Relaxed surfaces of Bi2BO5 (Cmc21)

Miller indices refer to the conventional cell with roughly a = 13.7 Å, b = 5.4 Å, c = 5.5 Å. A slab's termination, or an adsorbate's site, needn't be the most stable one. Unless it was free, the lattice is the bulk crystal's, which may come from another functional.

A (110) slab (6 B, 12 Bi and 30 O atoms), relaxed in r2SCAN:
48
Lattice="5.4958 0 0 0 7.3841 0 0 0 29.0001" pbc="T T F"
Bi 2.711 3.898 7.619
O 3.315 6.624 7.921
O 4.748 4.802 8.005
O 1.274 2.094 8.124
O 3.87 2.211 8.157
B 4.572 6.123 8.366
O 5.435 6.856 9.095
Bi 2.558 0.756 9.166
Bi 5.385 2.938 9.686
O 2.324 4.164 9.68
O 2.428 6.431 10.621
O 1.218 1.429 10.705
O 3.941 1.386 10.67
B 2.442 5.051 10.747
Bi 5.472 7.048 11.461
O 5.257 4.78 11.602
O 2.5 4.537 11.998
Bi 2.847 1.992 12.668
B 5.344 4.17 12.851
O 4.975 2.858 12.963
O 1.345 0.101 13.145
O 4.043 0.168 13.148
O 0.295 4.9 13.931
Bi 2.51 5.875 13.959
Bi 5.258 0.915 15.041
O 3.043 1.89 15.069
O 1.295 6.623 15.853
O 4.093 6.689 15.856
O 2.227 3.933 16.037
B 2.596 2.62 16.149
Bi 0.099 4.799 16.332
O 5.248 2.253 17.002
O 2.509 2.01 17.398
Bi 2.724 7.126 17.54
B 5.19 1.739 18.253
O 1.193 5.405 18.33
O 3.966 5.361 18.295
O 5.176 0.359 18.379
O 5.072 2.627 19.32
Bi 2.637 3.853 19.314
Bi 5.306 6.035 19.834
O 2.687 7.318 19.906
B 1.824 0.668 20.634
O 1.123 4.58 20.843
O 4.022 4.696 20.876
O 2 1.989 20.995
O 0.567 0.167 21.079
Bi 5.459 2.892 21.381

A (311) slab (8 B, 16 Bi and 40 O atoms), relaxed in r2SCAN with the first 24 atoms held:
64
Lattice="7.7238 0 0 -2.0039 8.9841 0 0 0 26.3027" pbc="T T F"
O 4.855 5.572 11.177
O 2.077 7.011 11.341
O 1.023 2.226 11.51
O 0.504 5.253 11.555
O 4.871 2.393 11.668
B 1.022 6.432 12.027
Bi 5.06 0.097 12.251
Bi 6.967 3.276 12.406
B 4.461 6.156 12.354
Bi -0.96 8.98 12.37
Bi 2.951 3.175 12.526
O 4.855 7.415 12.732
O 2.964 0.973 12.996
O 6.84 1.157 13.134
O 0.504 7.096 13.11
O 3.578 5.469 13.169
O 1.042 3.082 14.129
O 5.988 4.521 14.293
O 4.415 2.763 14.507
O 2.929 8.721 14.462
O -0.946 8.887 14.62
B 4.933 3.943 14.979
Bi -0.757 6.591 15.203
B 0.648 3.667 15.306
O 0.226 6.822 7.696
O 0.808 7.987 8.135
O 0.902 4.273 8.368
O 0.148 0.778 8.574
O 5.187 4.799 8.624
O 4.836 7.642 8.904
B 0.289 8.595 9.316
B 4.939 8.95 9.25
Bi 1.143 2.511 9.423
Bi -0.622 5.538 9.376
O 2.716 0.905 9.511
Bi 4.913 2.537 9.457
Bi 3.557 5.95 9.454
O 6.871 3.369 10.09
O 2.974 3.553 10.072
O 6.173 0.569 10.213
O -0.379 7.832 10.196
Bi 3.071 0.777 15.28
Bi 2.968 6.462 15.319
Bi 6.819 0.746 15.371
O 1.052 4.95 15.612
O 4.927 7.539 15.959
O 4.352 4.566 16.084
O -0.223 3.048 16.199
O 1.098 7.616 16.18
O 2.235 2.191 17.279
O 0.981 0.192 17.442
O 5.683 0.364 17.433
O -0.981 6.254 17.456
O 3.116 6.432 17.657
B 1.204 1.466 17.911
Bi 3.239 3.939 18.04
Bi 5.095 7.672 18.092
Bi -0.599 3.785 18.217
B 4.818 0.993 18.336
Bi 1.134 7.128 18.303
O 4.923 2.353 18.475
O 1.239 4.763 18.627
O 0.407 2.022 18.86
O 3.913 0.227 18.978

A (201) slab (6 B, 12 Bi and 30 O atoms), relaxed in r2SCAN with the first 18 atoms held:
48
Lattice="5.4271 0 0 -2.7136 8.7958 0 0 0 26.9402" pbc="T T F"
O 1.705 0.3 11.128
Bi 1.467 4.936 11.521
O 2.723 6.8 11.643
O 3.722 3.899 11.767
O 0.01 6.621 11.786
Bi 1.247 8.628 12.085
B 4.371 3.012 12.588
O 0.324 3.088 12.683
O 3.722 2.016 13.274
Bi -1.467 6.653 13.666
O 2.704 8.517 13.788
O 1.705 5.616 13.912
O -0.01 8.338 13.931
Bi 1.467 1.549 14.231
B 1.056 4.729 14.734
O -0.324 4.805 14.828
O 1.705 3.733 15.419
Bi 1.467 8.37 15.812
Bi 1.55 1.571 7.42
O 2.725 3.42 7.387
O 0.098 3.244 7.551
Bi 1.328 5.05 7.816
O 3.701 0.918 7.96
O -2.44 8.492 8.341
B 1.603 8.601 8.481
O 0.943 7.577 9.101
Bi 4.045 3.157 9.176
O 2.73 5.086 9.445
O 1.662 2.094 9.539
O 0.009 4.964 9.571
Bi -1.214 6.953 9.943
B 1.023 1.253 10.434
O -0.341 1.367 10.558
O 0.046 1.409 15.973
O -1.67 7.306 16.039
O 2.685 1.293 16.127
Bi 3.859 3.332 16.587
B -1.21 6.392 16.936
O 0.163 6.254 17.132
O 3.349 5.489 17.564
Bi 1.204 1.487 17.822
O 4.52 0.416 18.141
O -0.017 3.194 18.144
O 2.559 3.015 18.269
Bi 1.352 5.27 18.623
O -0.477 8.716 18.843
B 0.922 8.438 18.87
O 1.253 7.303 19.517

A (010) slab (8 B, 16 Bi and 40 O atoms), relaxed in r2SCAN with the first 32 atoms held:
64
Lattice="5.4958 0 0 0 13.7348 0 0 0 28.675" pbc="T T F"
Bi 2.779 4.699 11.734
Bi 2.779 9.036 11.734
B 2.411 0 11.925
O 5.072 5.662 11.972
O 5.072 8.073 11.972
O 5.279 0 12.657
O 1.291 3.319 12.971
O 4.039 3.319 12.99
O 1.291 10.416 12.971
O 4.039 10.416 12.99
O 2.531 0 13.304
B 5.159 0 14.037
O 2.324 5.662 13.99
O 2.324 8.073 13.99
Bi 0.031 4.699 14.228
Bi 0.031 9.036 14.228
Bi 2.779 2.169 14.447
Bi 2.779 11.566 14.447
B 2.411 6.867 14.638
O 5.072 1.206 14.685
O 5.072 12.529 14.685
O 5.279 6.867 15.371
O 1.291 3.548 15.685
O 4.039 3.548 15.704
O 1.291 10.186 15.685
O 4.039 10.186 15.704
O 2.531 6.867 16.018
O 2.324 1.206 16.703
O 2.324 12.529 16.703
B 5.159 6.867 16.75
Bi 0.031 2.169 16.941
Bi 0.031 11.566 16.941
O 1.426 0 8.88
B 0.108 0 9.24
Bi 2.695 2.062 9.295
Bi 2.695 11.672 9.295
O 4.943 1.185 9.471
O 4.943 12.55 9.471
O 1.343 3.451 10.261
O 3.989 3.454 10.348
O 1.343 10.284 10.261
O 3.989 10.281 10.348
O 2.39 1.213 11.283
O 1.497 6.867 11.28
O 2.39 12.522 11.283
Bi 5.469 2.316 11.463
Bi 5.469 11.419 11.463
B 0.195 6.867 11.709
B 2.943 0 16.966
Bi 2.721 4.552 17.212
Bi 2.721 9.183 17.212
O 4.245 0 17.395
O 5.138 5.655 17.392
O 5.138 8.08 17.392
O 1.241 3.413 18.327
O 1.241 10.321 18.327
O 4.091 3.416 18.414
O 4.091 10.318 18.414
O 2.195 5.682 19.204
O 2.195 8.052 19.204
Bi 5.443 4.805 19.38
B 2.856 6.867 19.435
Bi 5.443 8.93 19.38
O 4.174 6.867 19.794
